Relaxed structures from a DFT study of these cases:
- a Ge dangling bond (backed by two Ge and one O) with added F near the interface of HfO2 on Ge(001)
- a Ge dangling bond (backed by two Ge and one O) near the interface of HfO2 on Ge(001)

They can include metastable forms and reference structures, such as a clean host or a free molecule. Learned potentials proposed many of the starting structures, and made any amorphous part.

A periodic cell (FGe88H4Hf37O86, net moment 1 μB), relaxed in r2SCAN:
216
Lattice="11.3521 0 0 0 11.3521 0 -0.0988 -0.4446 27.7928" pbc="T T T"
Ge 11.072 8.847 0.4
Ge 0.406 2.492 0.47
Ge 8.186 5.537 0.515
Ge 5.888 7.964 0.484
Ge 8.75 0.037 0.646
Ge 2.7 0.075 0.58
Ge 5.156 3.262 0.648
Ge 3.349 5.031 0.66
Ge 9.842 7.063 1.653
Ge 7.097 9.82 1.675
Ge 4.237 1.399 1.912
Ge 4.223 6.929 1.942
Ge 1.32 9.919 1.924
Ge 10.101 1.454 2.031
Ge 1.505 4.115 1.953
Ge 6.974 4.115 2.039
Ge 11.309 5.634 3.145
Ge 8.496 8.447 3.23
Ge 5.685 11.23 3.157
Ge 2.798 8.454 3.256
Ge 8.503 2.745 3.372
Ge 5.664 5.623 3.444
Ge 2.819 2.692 3.453
Ge 0.02 11.29 3.457
Ge 1.378 7.002 4.639
Ge 7.058 1.236 4.726
Ge 9.926 4.246 4.688
Ge 9.903 9.826 4.736
Ge 4.271 9.883 4.695
Ge 4.237 4.175 4.799
Ge 7.108 7.062 4.757
Ge 1.411 1.332 4.882
F 5.664 -0.082 6.015
Ge 5.694 2.753 6.142
Ge 2.777 5.606 6.128
Ge -0.018 8.392 6.117
Ge 11.322 2.819 6.179
Ge 8.53 5.644 6.164
Ge 5.654 8.439 6.157
Ge 2.841 11.24 6.207
Ge 8.52 11.251 6.159
Ge 7.093 4.192 7.542
Ge 4.211 7.007 7.54
Ge 4.297 1.329 7.577
Ge 9.912 1.346 7.561
Ge 1.413 4.209 7.597
Ge 9.937 7.033 7.606
Ge 1.383 9.809 7.551
Ge 7.084 9.865 7.573
Ge -0.022 -0.105 8.973
Ge 5.694 -0.084 9.03
Ge 2.857 2.769 8.987
Ge 8.504 2.783 8.993
Ge -0.005 5.609 9.024
Ge 5.635 5.587 8.965
Ge 2.794 8.408 8.999
Ge 8.523 8.477 9.02
Ge 1.405 1.329 10.331
Ge 7.077 7.011 10.334
Ge 7.112 1.352 10.417
Ge 4.231 4.204 10.445
Ge 9.96 4.163 10.42
Ge 4.232 9.834 10.37
Ge 1.368 7.033 10.471
Ge 9.952 9.869 10.489
Ge 2.796 -0.085 11.762
Ge 0.028 2.677 11.83
Ge 5.679 2.755 11.832
Ge 8.524 5.656 11.766
Ge 5.629 8.383 11.768
Ge 8.578 0.02 11.892
Ge 2.741 5.572 11.889
Ge 0.005 8.46 11.986
Ge 7.278 4.076 13.141
Ge 7.046 9.909 13.074
Ge 4.16 1.36 13.168
Ge 4.191 6.982 13.232
Ge 1.32 4.142 13.309
Ge 1.476 9.928 13.341
Ge 10.037 1.343 13.421
Ge 9.898 6.99 13.355
Ge 5.888 5.632 14.31
Ge 5.507 -0.176 14.451
Ge 8.184 8.355 14.55
Ge 9.115 3.288 14.627
Ge 10.816 5.093 14.564
Ge 3.185 8.736 14.641
Ge 2.621 2.542 14.69
O 6.769 7.203 14.704
Ge 0.264 0.085 14.924
O 4.383 10 15.24
O 1.481 1.34 15.533
H 6.319 0.483 15.58
O 5.834 5.183 16.019
H 11.266 5.34 15.992
O 3.551 2.854 16.111
O 2.576 8.454 16.233
O 8.706 2.991 16.326
O 7.983 8.799 16.256
O 10.873 10.79 16.346
O 2.989 5.63 16.355
O 8.452 5.912 16.672
Hf 6.563 7.098 16.864
O 0 7.904 17.018
O 4.942 8.053 17.185
O 4.307 0.532 17.34
Hf 1.816 6.895 17.432
O 8.069 0.484 17.492
O 5.766 3.011 17.506
Hf 7.477 4.16 17.48
Hf 3.97 4.396 17.546
O 2.063 10.637 17.534
Hf 4.006 9.798 17.574
Hf 2.406 1.296 17.741
O 0.241 5.635 17.919
Hf 6.193 1.087 17.967
O 2.182 3.324 18.094
Hf 0.233 9.701 18.051
Hf 9.809 6.704 18.195
Hf 8.154 9.809 18.159
O 6.088 10.266 18.182
O 5.817 5.608 18.364
Hf 9.716 1.54 18.516
O 7.584 7.693 18.527
O 0.477 1.198 18.58
O 9.839 8.607 18.829
O 2.789 5.667 18.89
O 1.857 8.322 18.897
O 9.841 10.886 18.86
O 8.012 2.695 18.98
O 10.437 3.469 18.966
O 8.299 5.24 18.973
Hf 0.885 4.258 19.289
O 3.941 9.881 19.584
O 2.865 1.112 19.76
O 5.737 0.954 19.864
O 4.231 3.747 19.86
Hf 6.76 6.426 19.939
O 0.584 10.211 20.062
O 7.728 10.169 20.13
O 10.216 6.131 20.173
Hf 9.048 4.016 20.473
O 5.941 8.15 20.509
O 10.061 1.376 20.611
Hf 5.731 10.229 20.595
Hf 0.973 0.851 20.681
O 1.24 2.871 20.821
Hf 3.39 5.425 20.847
Hf 2.406 9.095 20.76
Hf 4.418 2.078 20.898
O 1.235 5.44 21.005
Hf 9.556 10.393 20.97
O 7.835 5.429 21.342
O 3.334 7.35 21.331
O 5.353 5.77 21.476
O 10.446 3.93 21.915
Hf 10.974 6.74 21.934
O 9.529 8.572 21.898
O 4.165 9.542 22.047
O 2.011 10.839 21.995
O 8.05 3.009 22.054
O 0.89 8.317 22.133
O 5.423 0.32 22.225
O 10.901 -0.138 22.36
O 8.36 0.138 22.353
Hf 5.152 7.753 22.407
O 3.204 1.747 22.475
O 5.336 3.135 22.492
O 3.037 4.388 22.532
Hf 1.011 3.89 22.625
Hf 9.661 1.841 22.743
O 6.74 9.22 22.711
Hf 6.762 4.49 22.773
Hf 3.644 -0.123 23.304
O 0.351 2.046 23.381
O 9.537 6.436 23.356
O 6.766 6.699 23.374
O 0.647 5.725 23.518
Hf 0.599 9.873 23.455
Hf 8.376 8.198 23.64
Hf 6.804 -0.186 23.74
Hf 3.856 3.2 23.974
O 4.591 7.479 24.327
O 2.435 9.869 24.305
O 9.55 3.4 24.419
O 10.328 9.055 24.431
O 9.277 0.973 24.605
O 5.006 10.425 24.62
O 6.712 1.63 24.737
O 1.868 3.687 24.66
O 7.385 4.54 24.729
O 4.892 4.725 24.762
O 3.112 1.392 24.918
O 7.968 9.879 24.885
O 0.286 -0.142 25.127
Hf 9.374 5.379 25.066
Hf 1.133 1.719 25.237
Hf 6.082 6.304 25.293
Hf 1.453 5.731 25.439
O 8.129 7 25.462
Hf 8.254 2.441 25.631
Hf 3.679 8.872 25.56
Hf 9.712 10.628 25.582
O 2.181 7.528 25.689
O 11.005 5.736 26.159
O 11.18 2.48 26.635
O 5.239 7.815 26.64
O 8.638 4.12 26.944
O 2.608 4.945 26.899
H 0.278 8.046 26.87
O 8.5 0.6 26.972
H 5.533 2.43 27.026
O 3.387 9.959 27.226
O 1.565 0.896 27.555
O 6.695 6.051 27.591
O 9.859 9.789 27.57

A periodic cell (FGe88H4Hf37O86, net moment 1 μB), relaxed in r2SCAN:
216
Lattice="11.3521 0 0 0 11.3521 0 -0.0988 -0.4446 27.7928" pbc="T T T"
Ge 11.101 8.854 0.348
Ge 0.454 2.485 0.47
Ge 8.225 5.533 0.507
Ge 5.917 7.962 0.479
Ge 8.773 0.047 0.635
Ge 2.756 0.065 0.572
Ge 5.177 3.226 0.6
Ge 3.393 5.013 0.624
Ge 9.897 7.06 1.603
Ge 7.135 9.818 1.679
Ge 4.266 1.399 1.926
Ge 1.556 4.113 1.936
Ge 4.271 6.895 1.934
Ge 1.375 9.902 1.879
Ge 10.149 1.433 2.028
Ge 6.998 4.067 1.982
Ge 11.339 5.62 3.099
Ge 2.82 8.423 3.226
Ge 8.55 8.421 3.181
Ge 5.712 11.219 3.17
Ge 8.548 2.753 3.34
Ge 2.845 2.69 3.449
Ge 5.695 5.543 3.406
Ge 0.113 11.279 3.417
Ge 1.407 6.974 4.628
Ge 10.002 9.796 4.646
Ge 7.118 1.242 4.679
Ge 9.974 4.242 4.677
Ge 7.163 6.982 4.664
Ge 4.284 9.853 4.657
Ge 4.275 4.129 4.813
Ge 1.469 1.314 4.89
Ge 5.67 8.325 6.021
Ge 8.63 11.235 6.037
Ge 2.806 5.585 6.117
Ge 8.545 5.612 6.137
Ge 0.013 8.374 6.098
Ge 5.72 2.685 6.162
Ge -0.018 2.782 6.161
Ge 2.897 11.221 6.22
Ge 7.439 9.49 7.22
Ge 7.106 4.172 7.541
Ge 4.227 7.002 7.544
Ge 1.4 9.803 7.55
Ge 9.916 1.328 7.572
Ge 4.155 1.463 7.631
Ge 1.36 4.248 7.578
Ge 9.945 7.014 7.591
F 6.207 10.733 7.971
Ge 5.619 5.55 8.94
Ge -0.025 -0.126 8.954
Ge 8.503 2.776 8.982
Ge 2.745 2.864 9.019
Ge -0.031 5.611 9.035
Ge 2.776 8.388 8.981
Ge 8.567 8.417 9.073
Ge 5.318 0.265 9.398
Ge 1.362 1.326 10.349
Ge 7.033 6.981 10.341
Ge 9.94 4.158 10.445
Ge 7.132 1.432 10.513
Ge 4.215 4.222 10.478
Ge 1.348 7.033 10.486
Ge 4.124 9.789 10.467
Ge 9.959 9.896 10.515
Ge 2.718 -0.083 11.809
Ge -0.005 2.677 11.844
Ge 8.499 5.645 11.777
Ge 5.612 8.366 11.779
Ge 8.558 0.008 11.917
Ge 5.654 2.8 11.9
Ge 2.703 5.572 11.893
Ge -0.026 8.449 11.996
Ge 7.024 9.896 13.091
Ge 4.126 1.356 13.191
Ge 7.269 4.096 13.218
Ge 4.152 6.971 13.246
Ge 1.294 4.143 13.328
Ge 9.871 6.981 13.377
Ge 1.423 9.916 13.389
Ge 10.008 1.348 13.451
Ge 5.844 5.639 14.33
Ge 5.473 -0.192 14.451
Ge 10.794 5.089 14.576
Ge 8.153 8.338 14.559
Ge 3.156 8.73 14.639
Ge 2.588 2.541 14.693
Ge 9.113 3.279 14.689
O 6.709 7.222 14.729
Ge 0.222 0.088 14.933
O 4.37 9.974 15.256
O 1.444 1.345 15.543
H 6.299 0.471 15.569
O 5.771 5.196 16.043
H 11.26 5.364 15.994
O 3.527 2.845 16.114
O 2.552 8.452 16.236
O 2.948 5.626 16.348
O 7.966 8.791 16.266
O 8.75 2.969 16.407
O 10.828 10.812 16.363
O 8.412 5.898 16.677
Hf 6.53 7.097 16.882
O -0.031 7.916 17.03
O 4.898 8.025 17.236
O 4.276 0.516 17.324
Hf 1.793 6.899 17.433
O 8.033 0.486 17.483
O 5.759 3.004 17.497
Hf 7.468 4.157 17.504
Hf 3.952 4.403 17.533
O 2.032 10.64 17.531
Hf 3.965 9.782 17.575
Hf 2.381 1.303 17.721
Hf 6.152 1.071 17.942
O 0.217 5.649 17.933
O 2.16 3.33 18.088
Hf 0.206 9.716 18.05
Hf 9.786 6.722 18.207
Hf 8.133 9.816 18.156
O 6.066 10.251 18.183
O 5.814 5.596 18.386
Hf 9.691 1.56 18.482
O 7.579 7.689 18.533
O 0.458 1.206 18.574
O 9.815 10.908 18.846
O 2.776 5.676 18.882
O 1.848 8.334 18.894
O 9.82 8.626 18.853
O 8.004 2.701 19.011
O 10.426 3.475 18.974
O 8.296 5.242 18.988
Hf 0.872 4.263 19.286
O 3.922 9.893 19.586
O 2.846 1.117 19.743
O 5.718 0.953 19.846
O 4.214 3.754 19.84
Hf 6.757 6.422 19.952
O 0.55 10.216 20.067
O 7.718 10.175 20.129
O 10.2 6.155 20.18
Hf 9.036 4.006 20.484
O 5.935 8.15 20.51
O 10.062 1.38 20.607
Hf 5.721 10.229 20.583
Hf 0.957 0.861 20.666
O 1.241 2.879 20.818
Hf 3.384 5.434 20.835
Hf 2.395 9.098 20.756
Hf 4.4 2.081 20.868
O 1.226 5.451 21.003
Hf 9.559 10.395 20.95
O 3.327 7.356 21.328
O 7.819 5.413 21.355
O 5.343 5.774 21.483
O 10.446 3.929 21.912
Hf 10.972 6.752 21.929
O 9.53 8.578 21.896
O 4.159 9.541 22.046
O 2.006 10.845 21.987
O 8.053 3.003 22.082
O 0.891 8.325 22.137
O 5.424 0.316 22.213
O 8.361 0.137 22.346
O 10.893 -0.134 22.36
Hf 5.151 7.756 22.405
O 3.207 1.747 22.464
O 5.335 3.125 22.454
O 3.034 4.389 22.515
Hf 1.008 3.897 22.619
Hf 9.671 1.836 22.73
O 6.739 9.219 22.712
Hf 6.744 4.482 22.79
Hf 3.647 -0.123 23.289
O 9.54 6.446 23.349
O 0.365 2.046 23.368
O 6.778 6.704 23.373
O 0.642 5.729 23.525
Hf 0.601 9.885 23.451
Hf 8.381 8.21 23.632
Hf 6.81 -0.176 23.724
Hf 3.865 3.195 23.942
O 4.602 7.476 24.331
O 2.438 9.876 24.308
O 9.592 3.41 24.425
O 10.33 9.066 24.429
O 9.27 0.987 24.597
O 1.882 3.693 24.648
O 5.009 10.425 24.609
O 6.707 1.644 24.721
O 7.423 4.53 24.74
O 4.954 4.721 24.673
O 3.124 1.396 24.907
O 7.968 9.889 24.881
O 0.288 -0.129 25.123
Hf 9.409 5.385 25.055
Hf 1.149 1.727 25.219
Hf 6.112 6.307 25.284
Hf 1.472 5.74 25.43
O 8.144 6.999 25.46
Hf 3.702 8.881 25.545
Hf 8.253 2.471 25.605
Hf 9.711 10.644 25.569
O 2.194 7.538 25.691
O 11.032 5.746 26.17
O 11.233 2.489 26.643
O 5.262 7.807 26.638
H 0.323 8.089 26.816
O 8.675 4.117 26.94
O 2.676 4.951 26.86
O 8.51 0.617 26.973
H 5.522 2.363 26.978
O 3.465 9.968 27.222
O 1.601 0.876 27.564
O 6.726 6.047 27.597
O 9.877 9.801 27.554

A periodic cell (FGe88H4Hf37O86, charge +1), relaxed in r2SCAN:
216
Lattice="11.3521 0 0 0 11.3521 0 -0.0988 -0.4446 27.7928" pbc="T T T"
Ge 11.09 8.861 0.381
Ge 0.472 2.493 0.451
Ge 8.216 5.57 0.497
Ge 5.907 8.004 0.468
Ge 8.76 0.048 0.64
Ge 2.736 0.064 0.584
Ge 5.176 3.269 0.652
Ge 3.366 5.044 0.657
Ge 9.871 7.079 1.64
Ge 7.108 9.843 1.704
Ge 4.256 1.406 1.92
Ge 4.25 6.959 1.919
Ge 1.327 9.934 1.932
Ge 10.194 1.428 1.979
Ge 1.523 4.126 1.951
Ge 7 4.151 2.011
Ge -0.007 5.662 3.131
Ge 8.653 2.823 3.229
Ge 2.805 8.461 3.248
Ge 8.519 8.459 3.217
Ge 5.701 11.27 3.201
Ge 2.82 2.679 3.442
Ge 5.692 5.662 3.423
Ge 0.034 11.285 3.486
Ge 7.268 1.315 4.527
Ge 4.203 4.219 4.741
Ge 9.969 4.284 4.695
Ge 1.389 7.017 4.659
Ge 4.261 9.879 4.693
Ge 7.122 7.102 4.758
Ge 9.878 9.836 4.757
Ge 1.424 1.341 4.904
Ge 6.048 3.041 5.773
Ge 2.788 5.619 6.146
Ge 11.302 8.379 6.119
Ge 8.47 -0.069 6.158
Ge 11.314 2.811 6.182
Ge 8.558 5.691 6.15
Ge 5.651 8.469 6.158
Ge 2.757 11.144 6.216
F 5.316 1.598 6.776
Ge 9.892 1.345 7.571
Ge 1.393 4.218 7.591
Ge 7.163 4.253 7.562
Ge 4.205 7.031 7.557
Ge 9.934 7.04 7.623
Ge 1.322 9.741 7.586
Ge 7.048 9.884 7.598
Ge 3.953 0.979 7.97
Ge 5.622 5.587 8.946
Ge 11.297 -0.123 8.969
Ge 8.487 2.76 8.995
Ge -0.028 5.594 9.032
Ge 2.756 8.368 9.022
Ge 8.501 8.48 9.015
Ge 2.787 2.817 9.058
Ge 5.661 11.126 9.196
Ge 7.058 6.997 10.343
Ge 1.366 1.285 10.371
Ge 7.082 1.347 10.442
Ge 9.941 4.141 10.435
Ge 4.248 4.207 10.474
Ge 1.336 7.002 10.502
Ge 4.173 9.71 10.492
Ge 9.924 9.866 10.507
Ge 2.775 -0.115 11.79
Ge -0.007 2.655 11.843
Ge 8.523 5.647 11.753
Ge 5.607 8.29 11.831
Ge 8.55 0.006 11.899
Ge 5.666 2.742 11.854
Ge 2.719 5.548 11.898
Ge -0.025 8.444 11.993
Ge 7.276 4.075 13.144
Ge 7.024 9.876 13.078
Ge 4.139 1.343 13.185
Ge 1.299 4.115 13.317
Ge 4.158 6.915 13.299
Ge 10.014 1.318 13.445
Ge 9.874 6.973 13.37
Ge 1.451 9.902 13.368
Ge 5.882 5.599 14.328
Ge 5.491 -0.201 14.445
Ge 9.104 3.272 14.625
Ge 10.798 5.075 14.566
Ge 8.165 8.331 14.553
Ge 3.164 8.712 14.646
Ge 2.604 2.531 14.69
O 6.739 7.191 14.707
Ge 0.248 0.069 14.928
O 4.362 9.98 15.233
O 1.463 1.331 15.531
H 6.315 0.455 15.567
O 5.831 5.161 16.036
H 11.254 5.322 15.993
O 3.545 2.851 16.1
O 2.553 8.452 16.24
O 8.688 2.984 16.323
O 7.971 8.788 16.253
O 2.979 5.63 16.352
O 10.854 10.788 16.352
O 8.439 5.907 16.668
Hf 6.546 7.091 16.87
O -0.02 7.9 17.019
O 4.924 8.046 17.183
O 4.294 0.521 17.326
Hf 1.8 6.89 17.433
O 8.054 0.479 17.484
O 5.751 3.004 17.515
Hf 7.463 4.155 17.481
Hf 3.956 4.39 17.545
O 2.049 10.632 17.539
Hf 3.989 9.791 17.571
Hf 2.393 1.29 17.735
O 0.226 5.628 17.91
Hf 6.177 1.078 17.956
O 2.169 3.319 18.086
Hf 0.218 9.696 18.053
Hf 9.796 6.704 18.19
Hf 8.143 9.805 18.156
O 6.076 10.256 18.188
O 5.803 5.608 18.371
Hf 9.705 1.538 18.504
O 7.574 7.69 18.525
O 0.469 1.194 18.579
O 9.827 8.606 18.837
O 2.77 5.662 18.888
O 1.836 8.316 18.902
O 9.829 10.886 18.85
O 8.008 2.691 18.982
O 10.43 3.463 18.963
O 8.289 5.236 18.972
Hf 0.877 4.258 19.285
O 3.928 9.875 19.581
O 2.857 1.108 19.753
O 4.218 3.75 19.85
O 5.728 0.95 19.855
Hf 6.755 6.422 19.941
O 0.562 10.21 20.069
O 7.724 10.168 20.128
O 10.209 6.128 20.169
Hf 9.041 4.009 20.468
O 5.939 8.149 20.511
O 10.06 1.368 20.607
Hf 5.725 10.227 20.583
Hf 0.967 0.853 20.675
O 1.243 2.874 20.815
Hf 3.384 5.427 20.842
Hf 2.396 9.093 20.757
Hf 4.409 2.078 20.88
O 1.226 5.443 21.008
Hf 9.558 10.391 20.957
O 7.827 5.419 21.342
O 3.328 7.351 21.328
O 5.347 5.771 21.478
O 10.443 3.918 21.907
Hf 10.968 6.746 21.922
O 9.53 8.573 21.896
O 4.158 9.54 22.046
O 2.004 10.839 21.994
O 8.05 3.003 22.065
O 0.889 8.317 22.142
O 5.422 0.316 22.219
O 8.356 0.136 22.35
O 10.89 -0.139 22.366
Hf 5.147 7.753 22.401
O 3.205 1.748 22.467
O 5.334 3.134 22.47
O 3.034 4.394 22.529
Hf 1.007 3.894 22.617
Hf 9.665 1.836 22.73
O 6.737 9.218 22.715
Hf 6.756 4.485 22.773
Hf 3.644 -0.124 23.291
O 9.529 6.443 23.34
O 0.361 2.042 23.364
O 6.768 6.698 23.374
O 0.623 5.721 23.529
Hf 0.594 9.876 23.454
Hf 8.377 8.209 23.633
Hf 6.804 -0.179 23.728
Hf 3.864 3.199 23.955
O 4.591 7.478 24.33
O 2.428 9.881 24.317
O 9.582 3.408 24.422
O 10.321 9.064 24.435
O 9.254 0.988 24.602
O 4.999 10.423 24.618
O 6.692 1.644 24.727
O 1.876 3.693 24.655
O 7.412 4.526 24.732
O 4.925 4.721 24.733
O 3.121 1.396 24.909
O 7.96 9.886 24.886
Hf 9.404 5.389 25.045
O 0.277 -0.13 25.133
Hf 1.147 1.724 25.208
Hf 6.097 6.309 25.28
Hf 1.458 5.734 25.432
O 8.139 6.993 25.46
Hf 3.689 8.881 25.545
Hf 8.234 2.481 25.598
Hf 9.701 10.644 25.572
O 2.187 7.528 25.694
O 11.017 5.753 26.173
O 11.236 2.498 26.636
O 5.269 7.838 26.626
O 8.655 4.13 26.948
O 2.633 4.945 26.895
H 0.325 8.075 26.86
O 8.498 0.61 26.98
H 5.541 2.425 27.031
O 3.426 9.926 27.26
O 1.628 0.896 27.559
O 6.715 6.082 27.607
O 9.855 9.784 27.571

A periodic cell (FGe88H4Hf37O86, charge -1), relaxed in r2SCAN:
216
Lattice="11.3521 0 0 0 11.3521 0 -0.0988 -0.4446 27.7928" pbc="T T T"
Ge 11.073 8.845 0.408
Ge 0.402 2.491 0.474
Ge 8.188 5.54 0.514
Ge 5.888 7.973 0.485
Ge 8.743 0.036 0.65
Ge 2.709 0.077 0.586
Ge 5.151 3.261 0.661
Ge 3.342 5.037 0.668
Ge 9.844 7.057 1.652
Ge 7.096 9.82 1.7
Ge 4.233 1.401 1.934
Ge 1.491 4.121 1.947
Ge 4.237 6.929 1.949
Ge 1.321 9.931 1.931
Ge 10.109 1.434 2.037
Ge 6.966 4.131 2.042
Ge 11.305 5.634 3.154
Ge 8.51 8.443 3.225
Ge 5.688 11.243 3.194
Ge 8.52 2.768 3.348
Ge 2.788 8.443 3.256
Ge 2.809 2.708 3.446
Ge 5.656 5.621 3.466
Ge 0.015 11.274 3.48
Ge 7.1 1.272 4.684
Ge 9.928 4.249 4.718
Ge 1.375 6.996 4.665
Ge 4.25 9.866 4.684
Ge 4.242 4.147 4.814
Ge 7.108 7.079 4.752
Ge 9.877 9.823 4.754
Ge 1.425 1.333 4.875
Ge 2.793 5.598 6.125
Ge -0.021 8.401 6.117
Ge 8.479 -0.092 6.175
Ge 5.704 2.703 6.161
Ge -0.013 2.806 6.184
Ge 8.517 5.662 6.166
Ge 5.656 8.456 6.155
Ge 2.855 11.244 6.205
Ge 7.092 4.201 7.543
Ge 4.2 7.023 7.546
Ge 4.264 1.329 7.607
Ge 9.927 1.343 7.571
F 7.109 1.356 7.587
Ge 1.413 4.219 7.601
Ge 9.948 7.027 7.612
Ge 1.402 9.797 7.557
Ge 7.083 9.838 7.598
Ge 5.636 5.598 8.943
Ge -0.003 -0.105 8.954
Ge 5.707 -0.071 9.013
Ge 2.835 2.768 8.989
Ge 8.489 2.764 8.973
Ge -0.009 5.601 9.034
Ge 2.794 8.404 9.009
Ge 8.523 8.454 9.018
Ge 1.404 1.317 10.352
Ge 7.114 1.358 10.447
Ge 4.247 4.198 10.44
Ge 9.948 4.152 10.421
Ge 7.065 7.007 10.35
Ge 4.234 9.837 10.369
Ge 1.363 7.029 10.474
Ge 9.946 9.885 10.481
Ge 2.803 -0.097 11.754
Ge 0.026 2.686 11.82
Ge 5.684 2.754 11.846
Ge 8.533 5.654 11.753
Ge 5.617 8.38 11.761
Ge 8.577 0.025 11.899
Ge 2.743 5.564 11.869
Ge -0.007 8.462 11.97
Ge 7.048 9.898 13.074
Ge 4.154 1.353 13.175
Ge 7.287 4.087 13.154
Ge 4.19 6.966 13.235
Ge 1.329 4.136 13.307
Ge 1.474 9.925 13.342
Ge 10.049 1.344 13.427
Ge 9.889 6.993 13.351
Ge 5.889 5.63 14.307
Ge 5.503 -0.191 14.44
Ge 10.819 5.092 14.541
Ge 8.181 8.35 14.546
Ge 9.128 3.283 14.626
Ge 3.176 8.724 14.625
Ge 2.622 2.537 14.683
O 6.751 7.213 14.718
Ge 0.26 0.08 14.908
O 4.381 9.982 15.244
O 1.477 1.338 15.539
H 6.309 0.468 15.578
O 5.83 5.186 16.027
H 11.266 5.354 15.966
O 3.53 2.84 16.13
O 2.572 8.45 16.23
O 8.733 2.995 16.344
O 7.981 8.797 16.261
O 10.871 10.795 16.343
O 2.981 5.626 16.358
O 8.444 5.916 16.677
Hf 6.556 7.1 16.862
O -0.013 7.908 17.022
O 4.93 8.039 17.215
O 4.299 0.524 17.33
Hf 1.811 6.897 17.428
O 8.057 0.485 17.48
O 5.769 3.009 17.5
Hf 7.481 4.163 17.471
Hf 3.967 4.396 17.543
O 2.056 10.64 17.537
Hf 3.989 9.79 17.556
Hf 2.401 1.307 17.704
Hf 6.179 1.082 17.947
O 0.236 5.644 17.93
Hf 0.224 9.709 18.037
O 2.178 3.327 18.108
Hf 8.148 9.81 18.149
Hf 9.803 6.714 18.196
O 6.083 10.259 18.191
O 5.813 5.603 18.373
Hf 9.709 1.549 18.489
O 7.587 7.691 18.529
O 0.476 1.204 18.568
O 9.835 8.616 18.844
O 9.834 10.896 18.838
O 2.787 5.673 18.892
O 1.851 8.324 18.894
O 8.016 2.696 18.983
O 10.437 3.47 18.969
O 8.299 5.236 18.973
Hf 0.881 4.265 19.291
O 3.932 9.883 19.574
O 2.863 1.121 19.745
O 5.733 0.958 19.849
O 4.231 3.753 19.859
Hf 6.761 6.423 19.936
O 0.563 10.212 20.06
O 7.732 10.174 20.128
O 10.209 6.137 20.178
Hf 9.043 4.007 20.47
O 5.944 8.151 20.507
O 10.062 1.371 20.599
Hf 5.728 10.23 20.571
Hf 0.977 0.857 20.652
O 1.24 2.874 20.825
Hf 3.389 5.429 20.845
Hf 2.404 9.097 20.75
Hf 4.413 2.077 20.883
Hf 9.569 10.393 20.948
O 1.231 5.445 21.008
O 7.829 5.42 21.341
O 3.333 7.354 21.329
O 5.35 5.774 21.479
O 10.444 3.921 21.913
Hf 10.972 6.745 21.931
O 9.535 8.575 21.898
O 4.168 9.545 22.037
O 2.012 10.842 21.98
O 8.05 3.003 22.059
O 0.892 8.32 22.131
O 5.427 0.319 22.212
O 10.899 -0.134 22.358
O 8.365 0.137 22.35
Hf 5.155 7.757 22.402
O 3.208 1.747 22.469
O 5.334 3.134 22.485
O 3.033 4.389 22.53
Hf 1.006 3.89 22.627
Hf 9.667 1.833 22.735
O 6.745 9.216 22.714
Hf 6.758 4.487 22.776
Hf 3.647 -0.123 23.289
O 0.352 2.048 23.389
O 9.536 6.438 23.353
O 6.769 6.701 23.373
Hf 0.599 9.879 23.447
O 0.643 5.725 23.52
Hf 8.381 8.203 23.637
Hf 6.809 -0.185 23.726
Hf 3.856 3.2 23.966
O 4.594 7.484 24.324
O 2.437 9.871 24.294
O 9.555 3.404 24.42
O 10.331 9.057 24.43
O 9.29 0.974 24.605
O 5.006 10.428 24.611
O 6.725 1.629 24.73
O 1.871 3.689 24.663
O 7.39 4.544 24.729
O 4.9 4.727 24.745
O 3.114 1.394 24.912
O 7.973 9.885 24.882
O 0.293 -0.145 25.13
Hf 9.378 5.381 25.064
Hf 1.136 1.718 25.239
Hf 6.087 6.308 25.29
Hf 1.458 5.734 25.439
O 8.132 7.004 25.461
Hf 8.264 2.44 25.63
Hf 3.682 8.879 25.554
Hf 9.716 10.629 25.586
O 2.184 7.533 25.682
O 11.009 5.735 26.16
O 11.173 2.466 26.634
O 5.243 7.823 26.638
O 8.637 4.119 26.943
O 2.621 4.958 26.897
H 0.278 8.055 26.874
O 8.502 0.599 26.972
H 5.525 2.437 27.035
O 3.387 9.967 27.219
O 1.573 0.901 27.563
O 6.697 6.058 27.591
O 9.854 9.786 27.575
